Relaxed surfaces of LiWRu2 (Fm-3m)

Miller indices refer to the conventional cell with roughly a = 6.0 Å. A slab's termination, or an adsorbate's site, needn't be the most stable one. Unless it was free, the lattice is the bulk crystal's, which may come from another functional.

A (110) slab (4 Li, 8 Ru and 4 W atoms), relaxed in RPBE:
16
Lattice="4.2925 0 0 0 6.0705 0 0 0 21.1787" pbc="T T F"
Li 0 0 6.959
Ru 2.146 1.542 7.392
Ru 2.146 4.529 7.392
W 0 3.035 7.602
W 2.146 0 9.399
Ru 0 1.5 9.534
Li 2.146 3.035 9.513
Ru 0 4.571 9.534
Ru 2.146 1.535 11.645
Ru 2.146 4.535 11.645
Li 0 0 11.666
W 0 3.035 11.779
W 2.146 0 13.576
Ru 0 1.494 13.786
Ru 0 4.577 13.786
Li 2.146 3.035 14.219

A (110) slab with H added as an adsorbate (1 H, 8 Li, 16 Ru and 8 W atoms), relaxed in RPBE with the first 16 atoms held:
33
Lattice="4.2925 6.0705 0 -4.2925 6.0705 0 0 0 21.1787" pbc="T T F"
Li 0 0 5.709
Li 0 6.07 5.709
Ru -2.146 4.529 6.142
Ru 2.146 4.529 6.142
Ru -2.146 7.612 6.142
Ru 2.146 7.612 6.142
W 0 3.035 6.352
W 0 9.106 6.352
W -2.146 6.07 8.149
W 2.146 6.07 8.149
Ru 0 1.5 8.284
Li -2.146 3.035 8.263
Li 2.146 3.035 8.263
Ru 0 4.571 8.284
Ru 0 7.57 8.284
Ru 0 10.641 8.284
Li 0.001 0.006 10.41
Ru -2.146 4.533 10.4
Ru 2.148 4.533 10.4
Li 0.001 6.065 10.41
Ru -2.145 7.607 10.4
Ru 2.146 7.607 10.4
W 0.001 3.035 10.512
W 0 9.106 10.536
W -2.145 6.069 12.342
W 2.148 6.071 12.342
Ru 0.002 7.538 12.526
Ru 0.002 10.673 12.526
Ru 0.001 1.514 12.57
Ru 0.001 4.557 12.57
Li -2.136 9.106 13.047
Li 2.139 9.105 13.051
H 0.002 3.035 13.636

A (110) slab with H added as an adsorbate (1 H, 8 Li, 16 Ru and 8 W atoms), relaxed in RPBE with the first 16 atoms held:
33
Lattice="4.2925 6.0705 0 -4.2925 6.0705 0 0 0 21.1787" pbc="T T F"
Li 0 0 5.709
Li 0 6.07 5.709
Ru -2.146 4.529 6.142
Ru 2.146 4.529 6.142
Ru -2.146 7.612 6.142
Ru 2.146 7.612 6.142
W 0 3.035 6.352
W 0 9.106 6.352
W -2.146 6.07 8.149
W 2.146 6.07 8.149
Ru 0 1.5 8.284
Li -2.146 3.035 8.263
Li 2.146 3.035 8.263
Ru 0 4.571 8.284
Ru 0 7.57 8.284
Ru 0 10.641 8.284
Li -0.004 0.005 10.417
Ru -2.139 4.545 10.407
Ru 2.147 4.533 10.399
Li 0.002 6.085 10.411
Ru -2.146 7.602 10.405
Ru 2.145 7.623 10.395
W 0.018 3.02 10.521
W -0.003 9.113 10.529
W 2.15 6.099 12.328
W -2.201 6.039 12.371
Ru 0.009 1.507 12.547
Ru 0.021 4.623 12.513
Ru 0.004 7.588 12.52
Ru -0.029 10.662 12.552
Li 2.128 3.042 12.958
Li -2.124 3.082 13.037
H -1.272 4.761 13.695
